Relaxed structures from a DFT study of ZrCp(NMe2)3 adsorbed on bare Pt(111)

They can include metastable forms and reference structures, such as a clean host or a free molecule. Learned potentials proposed many of the starting structures, and made any amorphous part.

A slab (C11H23N3Pt64Zr), relaxed in r2SCAN+rVV10 with the first 32 atoms held:
102
Lattice="11.1024 0 0 -5.5512 9.615 0 0 0 31" pbc="T T F"
Pt 0 1.603 5
Pt 2.776 1.603 5
Pt 5.551 1.603 5
Pt 8.327 1.603 5
Pt -1.388 4.006 5
Pt 1.388 4.006 5
Pt 4.163 4.006 5
Pt 6.939 4.006 5
Pt -2.776 6.41 5
Pt 0 6.41 5
Pt 2.776 6.41 5
Pt 5.551 6.41 5
Pt -4.163 8.814 5
Pt -1.388 8.814 5
Pt 1.388 8.814 5
Pt 4.163 8.814 5
Pt 1.388 0.801 7.266
Pt 4.163 0.801 7.266
Pt 6.939 0.801 7.266
Pt 9.715 0.801 7.266
Pt 0 3.205 7.266
Pt 2.776 3.205 7.266
Pt 5.551 3.205 7.266
Pt 8.327 3.205 7.266
Pt -1.388 5.609 7.266
Pt 1.388 5.609 7.266
Pt 4.163 5.609 7.266
Pt 6.939 5.609 7.266
Pt -2.776 8.012 7.266
Pt 0 8.012 7.266
Pt 2.776 8.012 7.266
Pt 5.551 8.012 7.266
Pt -1.375 2.399 9.471
Pt 1.389 2.42 9.492
Pt 4.156 2.396 9.466
Pt 6.944 2.39 9.481
Pt -2.76 4.812 9.481
Pt 5.545 4.812 9.479
Pt 0.028 4.862 9.548
Pt 2.753 4.86 9.545
Pt -4.159 7.223 9.466
Pt -1.325 7.205 9.541
Pt 4.107 7.207 9.544
Pt -2.76 9.607 9.489
Pt 0.038 9.566 9.541
Pt 2.745 9.566 9.548
Pt 5.54 9.608 9.492
Pt 1.389 7.213 9.968
Pt 5.548 1.615 11.721
Pt 8.348 1.613 11.732
Pt -1.382 3.988 11.733
Pt 4.177 3.985 11.72
Pt -2.783 6.411 11.72
Pt 5.581 6.413 11.718
Pt 0.011 1.599 11.788
Pt 2.775 1.598 11.781
Pt 1.393 3.951 11.793
Pt 6.951 4.003 11.757
Pt -4.157 8.819 11.781
Pt -1.425 8.839 11.778
Pt 4.216 8.843 11.791
Pt -0.01 6.394 12.199
Pt 2.817 6.392 12.176
Pt 1.399 8.839 12.2
H 5.688 1.472 14.008
H 5.386 6.341 14.025
H -2.582 6.373 13.998
H 8.118 1.503 14.113
H -1.388 4.243 14.129
H 4.178 4.221 14.051
N 3.29 6.131 14.234
N -0.495 6.157 14.265
N 1.365 9.385 14.264
H 2.446 4.188 14.367
H 4.534 7.845 14.369
H -1.747 7.871 14.406
H -0.746 9.613 14.4
H 9.014 0.031 14.48
H 0.338 4.214 14.48
C 5.721 0.548 14.614
C 3.368 4.715 14.616
C -1.768 6.801 14.612
C 4.554 6.781 14.605
C 8.082 0.559 14.682
C -0.586 4.753 14.689
Zr 1.407 7.21 14.658
H 5.753 0.846 15.668
H 8.003 0.801 15.749
H 3.586 4.611 15.684
H -2.017 6.621 15.663
H 4.771 6.635 15.668
H -0.824 4.705 15.759
H 1.096 4.909 16.98
C 1.278 5.972 16.977
H 3.486 6.081 17.016
C 2.54 6.591 16.989
C 0.302 6.997 17.022
C 2.361 7.984 16.984
C 0.967 8.234 17.025
H 3.149 8.721 17.001
H -0.763 6.858 17.089
H 0.496 9.2 17.093

A slab (C11H23N3Pt64Zr), relaxed in r2SCAN+rVV10 with the first 32 atoms held:
102
Lattice="11.1024 0 0 -5.5512 9.615 0 0 0 31" pbc="T T F"
Pt 0 1.603 5
Pt 2.776 1.603 5
Pt 5.551 1.603 5
Pt 8.327 1.603 5
Pt -1.388 4.006 5
Pt 1.388 4.006 5
Pt 4.163 4.006 5
Pt 6.939 4.006 5
Pt -2.776 6.41 5
Pt 0 6.41 5
Pt 2.776 6.41 5
Pt 5.551 6.41 5
Pt -4.163 8.814 5
Pt -1.388 8.814 5
Pt 1.388 8.814 5
Pt 4.163 8.814 5
Pt 1.388 0.801 7.266
Pt 4.163 0.801 7.266
Pt 6.939 0.801 7.266
Pt 9.715 0.801 7.266
Pt 0 3.205 7.266
Pt 2.776 3.205 7.266
Pt 5.551 3.205 7.266
Pt 8.327 3.205 7.266
Pt -1.388 5.609 7.266
Pt 1.388 5.609 7.266
Pt 4.163 5.609 7.266
Pt 6.939 5.609 7.266
Pt -2.776 8.012 7.266
Pt 0 8.012 7.266
Pt 2.776 8.012 7.266
Pt 5.551 8.012 7.266
Pt 5.546 0.002 9.47
Pt 8.319 0 9.464
Pt -1.394 2.418 9.484
Pt 1.386 2.406 9.491
Pt 4.162 2.42 9.489
Pt 6.931 2.464 9.519
Pt -0.014 4.807 9.485
Pt 2.788 4.806 9.488
Pt -1.443 7.187 9.523
Pt 1.383 7.216 9.467
Pt 4.214 7.181 9.52
Pt -5.544 9.606 9.486
Pt -2.789 9.609 9.488
Pt 5.588 4.828 9.709
Pt 8.29 4.83 9.676
Pt 6.941 7.169 9.705
Pt 5.525 1.582 11.731
Pt 8.322 1.583 11.714
Pt 0.012 6.421 11.723
Pt 2.732 6.42 11.722
Pt -1.385 8.843 11.734
Pt 4.13 8.844 11.717
Pt -0.007 1.613 11.773
Pt 2.758 1.611 11.783
Pt -1.36 3.992 11.783
Pt 1.374 4.006 11.777
Pt 4.099 3.981 11.808
Pt 1.371 8.82 11.779
Pt -4.173 8.877 11.801
Pt 6.911 3.957 12.13
Pt 5.479 6.448 12.121
Pt -2.749 6.454 12.141
H 8.2 1.752 13.961
H -0.203 6.46 13.997
H 2.958 6.524 14.041
H 4.196 8.636 13.993
H 5.763 1.718 14.09
H -1.41 8.586 14.081
N 6.968 3.455 14.214
N -2.297 6.671 14.232
N 5.061 6.714 14.2
H 9.081 3.234 14.332
H 5.926 8.648 14.327
H 4.872 3.198 14.443
H -1.038 4.962 14.401
H 3.802 5.014 14.375
H -3.13 8.615 14.462
C 5.804 2.67 14.647
C 8.169 2.683 14.559
Zr 6.92 5.614 14.616
C -1.026 6.033 14.6
C 3.798 6.08 14.604
C 4.996 8.134 14.569
C -2.203 8.075 14.653
H 8.152 2.392 15.614
H 4.766 8.252 15.632
H 5.888 2.443 15.716
H -0.8 6.226 15.653
H 3.616 6.236 15.672
H -1.945 8.123 15.717
H 4.957 4.289 16.897
C 5.839 4.911 16.919
H 7.505 3.444 17.023
C 7.18 4.468 16.971
C -3.085 5.596 16.999
C 5.858 6.317 16.962
C 7.194 6.75 16.983
H 4.994 6.955 17.001
H -3.583 7.776 17.037
H -2.01 5.576 17.075

A slab (C11H23N3Pt64Zr), relaxed in r2SCAN+rVV10 with the first 32 atoms held:
102
Lattice="11.1024 0 0 -5.5512 9.615 0 0 0 31" pbc="T T F"
Pt 0 1.603 5
Pt 2.776 1.603 5
Pt 5.551 1.603 5
Pt 8.327 1.603 5
Pt -1.388 4.006 5
Pt 1.388 4.006 5
Pt 4.163 4.006 5
Pt 6.939 4.006 5
Pt -2.776 6.41 5
Pt 0 6.41 5
Pt 2.776 6.41 5
Pt 5.551 6.41 5
Pt -4.163 8.814 5
Pt -1.388 8.814 5
Pt 1.388 8.814 5
Pt 4.163 8.814 5
Pt 1.388 0.801 7.266
Pt 4.163 0.801 7.266
Pt 6.939 0.801 7.266
Pt 9.715 0.801 7.266
Pt 0 3.205 7.266
Pt 2.776 3.205 7.266
Pt 5.551 3.205 7.266
Pt 8.327 3.205 7.266
Pt -1.388 5.609 7.266
Pt 1.388 5.609 7.266
Pt 4.163 5.609 7.266
Pt 6.939 5.609 7.266
Pt -2.776 8.012 7.266
Pt 0 8.012 7.266
Pt 2.776 8.012 7.266
Pt 5.551 8.012 7.266
Pt 11.092 0.01 9.492
Pt -1.379 2.444 9.516
Pt 4.15 2.402 9.481
Pt 6.944 2.406 9.49
Pt 1.355 2.455 9.539
Pt -2.737 4.795 9.516
Pt 2.744 4.799 9.547
Pt 5.547 4.81 9.484
Pt -1.36 7.157 9.54
Pt 1.365 7.188 9.547
Pt 4.148 7.202 9.499
Pt 6.943 7.197 9.492
Pt -2.794 9.604 9.465
Pt -0.008 9.604 9.481
Pt 2.776 9.609 9.484
Pt 0.06 4.842 9.856
Pt 2.752 1.57 11.714
Pt 4.165 3.997 11.735
Pt -1.427 8.809 11.714
Pt 1.38 8.819 11.735
Pt -0.046 1.55 11.779
Pt 5.535 1.593 11.758
Pt 8.301 1.585 11.765
Pt 6.912 3.992 11.765
Pt -2.843 6.396 11.78
Pt 2.782 6.413 11.795
Pt 5.525 6.401 11.789
Pt -4.199 8.793 11.775
Pt 4.143 8.795 11.789
Pt -1.461 3.964 11.942
Pt 1.338 3.957 12.188
Pt -0.067 6.391 12.188
H 3.904 3.71 13.896
H 1.001 8.737 13.895
H 2.66 1.639 14.027
H -1.416 8.694 14.027
H 9.223 2.167 14.149
H 7.878 4.487 14.145
N 1.813 3.576 14.248
N -0.159 6.992 14.248
H 0.908 1.659 14.309
H -2.273 7.166 14.309
H 3.135 5.228 14.429
H 1.932 7.312 14.43
C 1.845 2.146 14.577
C 3.13 4.148 14.561
C -1.382 7.734 14.577
C 0.993 7.847 14.561
Zr 0.003 4.808 14.747
C 9.294 2.942 14.902
C 8.585 4.165 14.9
H 2.043 2.014 15.649
H 3.424 3.9 15.583
H -1.399 7.971 15.649
H 0.926 8.227 15.583
C -1.034 2.89 16.087
C -2.179 4.867 16.084
H -0.394 2.075 16.392
H -2.569 5.828 16.385
N 1.091 5.437 16.472
H 1.97 3.545 16.843
C -1.293 4.061 16.829
H -0.108 7.144 16.843
C 1.795 4.501 17.328
C 0.634 6.515 17.327
H 1.467 7.158 17.648
H 2.768 4.901 17.65
H -0.883 4.301 17.796
H 1.224 4.289 18.247
H 0.166 6.127 18.248

A slab (C11H23N3Pt64Zr), relaxed in r2SCAN+rVV10 with the first 32 atoms held:
102
Lattice="11.1024 0 0 -5.5512 9.615 0 0 0 31" pbc="T T F"
Pt 0 1.603 5
Pt 2.776 1.603 5
Pt 5.551 1.603 5
Pt 8.327 1.603 5
Pt -1.388 4.006 5
Pt 1.388 4.006 5
Pt 4.163 4.006 5
Pt 6.939 4.006 5
Pt -2.776 6.41 5
Pt 0 6.41 5
Pt 2.776 6.41 5
Pt 5.551 6.41 5
Pt -4.163 8.814 5
Pt -1.388 8.814 5
Pt 1.388 8.814 5
Pt 4.163 8.814 5
Pt 1.388 0.801 7.266
Pt 4.163 0.801 7.266
Pt 6.939 0.801 7.266
Pt 9.715 0.801 7.266
Pt 0 3.205 7.266
Pt 2.776 3.205 7.266
Pt 5.551 3.205 7.266
Pt 8.327 3.205 7.266
Pt -1.388 5.609 7.266
Pt 1.388 5.609 7.266
Pt 4.163 5.609 7.266
Pt 6.939 5.609 7.266
Pt -2.776 8.012 7.266
Pt 0 8.012 7.266
Pt 2.776 8.012 7.266
Pt 5.551 8.012 7.266
Pt 5.57 0.015 9.467
Pt 1.387 2.392 9.459
Pt 4.171 2.429 9.48
Pt 6.937 2.427 9.491
Pt 9.714 2.39 9.483
Pt -0.01 4.801 9.472
Pt 8.302 4.815 9.49
Pt 2.79 4.854 9.531
Pt 5.54 4.867 9.525
Pt -1.414 7.21 9.471
Pt 1.413 7.219 9.537
Pt -2.821 9.595 9.504
Pt 2.815 9.603 9.543
Pt 6.881 7.226 9.589
Pt 5.545 9.551 9.638
Pt 4.112 7.232 9.797
Pt -0.004 1.635 11.738
Pt 2.814 1.643 11.725
Pt 1.361 3.963 11.709
Pt -0.051 6.41 11.7
Pt -1.332 8.848 11.69
Pt 5.562 1.623 11.795
Pt 8.293 1.637 11.754
Pt -1.424 4.005 11.764
Pt 4.198 3.997 11.781
Pt 6.922 4.015 11.816
Pt -2.795 6.38 11.773
Pt 1.367 8.844 11.784
Pt 5.551 6.357 12.022
Pt -4.065 8.866 12.035
Pt 2.674 6.321 12.108
Pt 4.101 8.845 12.137
H -0.502 1.538 14.036
H 1.678 3.855 14.017
H -1.446 8.763 14.027
H 0.077 5.681 14.067
N 2.2 5.922 14.06
H -2.282 7.2 14.127
N -3.556 8.904 14.146
H 3.409 4.206 14.221
H 0.665 7.358 14.235
Zr 5.674 7.771 14.24
N 4.05 9.28 14.251
H 2.983 1.144 14.355
H 8.895 1.649 14.428
H 1.956 9.455 14.45
H 1.23 1.245 14.465
C 2.411 4.559 14.486
C 0.877 6.322 14.498
C -2.297 8.23 14.489
C 9.808 1.071 14.624
C 2.084 0.635 14.73
H 2.621 7.824 14.734
C 2.787 8.883 14.883
H 5.386 4.7 14.972
C 5.551 5.599 15.547
H 7.765 5.741 15.533
H 2.268 4.486 15.575
H 0.814 6.216 15.594
H -2.152 8.248 15.576
H 10.044 1.133 15.697
H 2.158 0.554 15.824
C 6.816 6.155 15.843
H 3.5 6.31 16.021
H 2.837 9.102 15.959
C 4.565 6.444 16.106
C 6.611 7.342 16.584
C 5.22 7.527 16.738
H -3.725 7.996 16.97
H 4.742 8.344 17.259

A slab (C11H23N3Pt64Zr), relaxed in rev-vdW-DF2 with the first 32 atoms held:
102
Lattice="11.1835 0 0 -5.5917 9.6852 0 0 0 31.2263" pbc="T T F"
Pt 0 1.615 5.037
Pt 2.796 1.615 5.037
Pt 5.591 1.615 5.037
Pt 8.388 1.615 5.037
Pt -1.398 4.035 5.037
Pt 1.398 4.035 5.037
Pt 4.193 4.035 5.037
Pt 6.99 4.035 5.037
Pt -2.796 6.457 5.037
Pt 0 6.457 5.037
Pt 2.796 6.457 5.037
Pt 5.592 6.457 5.037
Pt -4.193 8.878 5.037
Pt -1.398 8.878 5.037
Pt 1.398 8.878 5.037
Pt 4.193 8.878 5.037
Pt 1.398 0.807 7.319
Pt 4.193 0.807 7.319
Pt 6.99 0.807 7.319
Pt 9.786 0.807 7.319
Pt 0 3.228 7.319
Pt 2.796 3.228 7.319
Pt 5.592 3.228 7.319
Pt 8.388 3.228 7.319
Pt -1.398 5.65 7.319
Pt 1.398 5.65 7.319
Pt 4.193 5.65 7.319
Pt 6.99 5.65 7.319
Pt -2.796 8.07 7.319
Pt 0 8.07 7.319
Pt 2.796 8.07 7.319
Pt 5.592 8.07 7.319
Pt -1.387 2.417 9.536
Pt 4.182 2.417 9.536
Pt 6.99 2.413 9.547
Pt -2.787 4.852 9.549
Pt 5.582 4.852 9.549
Pt -4.195 7.276 9.541
Pt 1.397 2.436 9.558
Pt 0.023 4.897 9.609
Pt 2.771 4.897 9.609
Pt -1.34 7.259 9.615
Pt 4.135 7.259 9.616
Pt 0.033 9.638 9.611
Pt 2.762 9.638 9.612
Pt -2.784 9.677 9.561
Pt 5.579 9.677 9.561
Pt 1.397 7.263 10.032
Pt 5.578 1.635 11.801
Pt 8.4 1.634 11.803
Pt -1.406 4.024 11.803
Pt 4.2 4.024 11.802
Pt 6.989 4.043 11.84
Pt -2.814 6.465 11.813
Pt 5.607 6.465 11.814
Pt 0.004 1.614 11.862
Pt 2.789 1.615 11.861
Pt 1.396 3.993 11.858
Pt -4.195 8.886 11.868
Pt -1.443 8.903 11.869
Pt 4.236 8.904 11.872
Pt -0.023 6.452 12.287
Pt 2.816 6.452 12.286
Pt 1.396 8.915 12.265
H 5.743 1.484 14.123
H 8.212 1.49 14.141
H -1.331 4.225 14.096
H 4.118 4.224 14.091
H -2.59 6.344 14.203
H 5.378 6.339 14.216
N 1.389 9.454 14.347
N -0.48 6.154 14.376
N 3.266 6.152 14.374
H 0.391 4.208 14.533
H 2.394 4.206 14.518
H -0.728 9.669 14.481
H 3.504 9.677 14.497
H -1.749 7.858 14.589
H 4.534 7.856 14.585
C 5.781 0.541 14.714
C 8.174 0.545 14.727
C -0.558 4.725 14.725
C 3.342 4.722 14.717
C -1.75 6.778 14.786
C 4.534 6.777 14.79
Zr 1.393 7.274 14.764
H 5.797 0.813 15.784
H 8.148 0.808 15.799
H -0.858 4.601 15.78
H 3.636 4.59 15.773
H -1.934 6.582 15.859
H 4.71 6.59 15.866
C 0.726 6.37 17.134
C 2.136 6.413 17.128
C 0.245 7.707 17.097
C 2.538 7.775 17.084
H -0.794 8.024 17.119
H 3.557 8.15 17.09
C 1.367 8.562 17.099
H 1.335 9.644 17.135
H 0.123 5.473 17.207
H 2.792 5.553 17.197

A slab (C11H23N3Pt64Zr), relaxed in vdW-DF2 with the first 32 atoms held:
102
Lattice="11.6431 0 0 -5.8215 10.0832 0 0 0 32.5097" pbc="T T F"
Pt 0 1.681 5.243
Pt 2.911 1.681 5.243
Pt 5.821 1.681 5.243
Pt 8.732 1.681 5.243
Pt -1.456 4.201 5.243
Pt 1.456 4.201 5.243
Pt 4.366 4.201 5.243
Pt 7.277 4.201 5.243
Pt -2.911 6.722 5.243
Pt 0 6.722 5.243
Pt 2.911 6.722 5.243
Pt 5.821 6.722 5.243
Pt -4.366 9.243 5.243
Pt -1.456 9.243 5.243
Pt 1.456 9.243 5.243
Pt 4.366 9.243 5.243
Pt 1.456 0.84 7.62
Pt 4.366 0.84 7.62
Pt 7.277 0.84 7.62
Pt 10.188 0.84 7.62
Pt 0 3.361 7.62
Pt 2.911 3.361 7.62
Pt 5.821 3.361 7.62
Pt 8.732 3.361 7.62
Pt -1.456 5.882 7.62
Pt 1.456 5.882 7.62
Pt 4.366 5.882 7.62
Pt 7.277 5.882 7.62
Pt -2.911 8.402 7.62
Pt 0 8.402 7.62
Pt 2.911 8.402 7.62
Pt 5.821 8.402 7.62
Pt -1.445 2.515 9.932
Pt 4.359 2.514 9.926
Pt 7.282 2.49 9.932
Pt 1.455 2.551 9.946
Pt -2.882 5.052 9.933
Pt 5.8 5.054 9.931
Pt -4.365 7.571 9.927
Pt -2.887 10.068 9.944
Pt 5.795 10.068 9.947
Pt 0.052 5.134 10.009
Pt 2.861 5.134 10.009
Pt -1.351 7.558 10.003
Pt 4.261 7.559 10.011
Pt 0.055 9.993 10.002
Pt 2.856 9.991 10.01
Pt 1.449 7.565 10.749
Pt 5.827 1.662 12.272
Pt 8.738 1.659 12.287
Pt -1.434 4.208 12.287
Pt 4.36 4.2 12.275
Pt 7.286 4.195 12.296
Pt -2.893 6.724 12.274
Pt 5.819 6.726 12.276
Pt 0.002 1.679 12.356
Pt 2.916 1.677 12.35
Pt 1.456 4.122 12.375
Pt -4.362 9.238 12.351
Pt -1.512 9.274 12.36
Pt 4.435 9.281 12.377
Pt 0.02 6.719 13.003
Pt 2.928 6.711 12.969
Pt 1.471 9.228 13
H 5.994 1.417 14.877
H 4.254 4.496 14.922
H 5.505 6.645 14.928
H -2.595 6.706 14.888
H 8.481 1.449 14.992
H -1.38 4.535 14.993
N 3.387 6.439 15.119
N 1.428 9.794 15.148
H 2.523 4.486 15.243
N -0.489 6.47 15.153
H -1.747 8.199 15.284
H 4.657 8.154 15.256
H -0.699 10.019 15.268
H 0.344 4.507 15.356
H 3.544 10.052 15.353
C 6.026 0.504 15.483
C 3.457 4.99 15.488
C -1.787 7.131 15.494
C 4.68 7.091 15.495
Zr 1.457 7.562 15.54
C 8.444 0.512 15.558
C -0.587 5.034 15.561
H 6.038 0.793 16.539
H 8.385 0.749 16.628
H 3.666 4.874 16.557
H -0.824 4.966 16.63
H -2.027 6.972 16.55
H 4.88 6.96 16.564
C 2.458 8.318 17.947
H 1.026 5.299 17.99
H 3.487 6.348 18
C 1.265 6.35 17.961
C 2.568 6.905 17.966
C 0.336 7.433 17.994
C 1.07 8.641 17.988
H 3.279 9.016 17.963
H -0.735 7.348 18.064
H 0.651 9.63 18.052
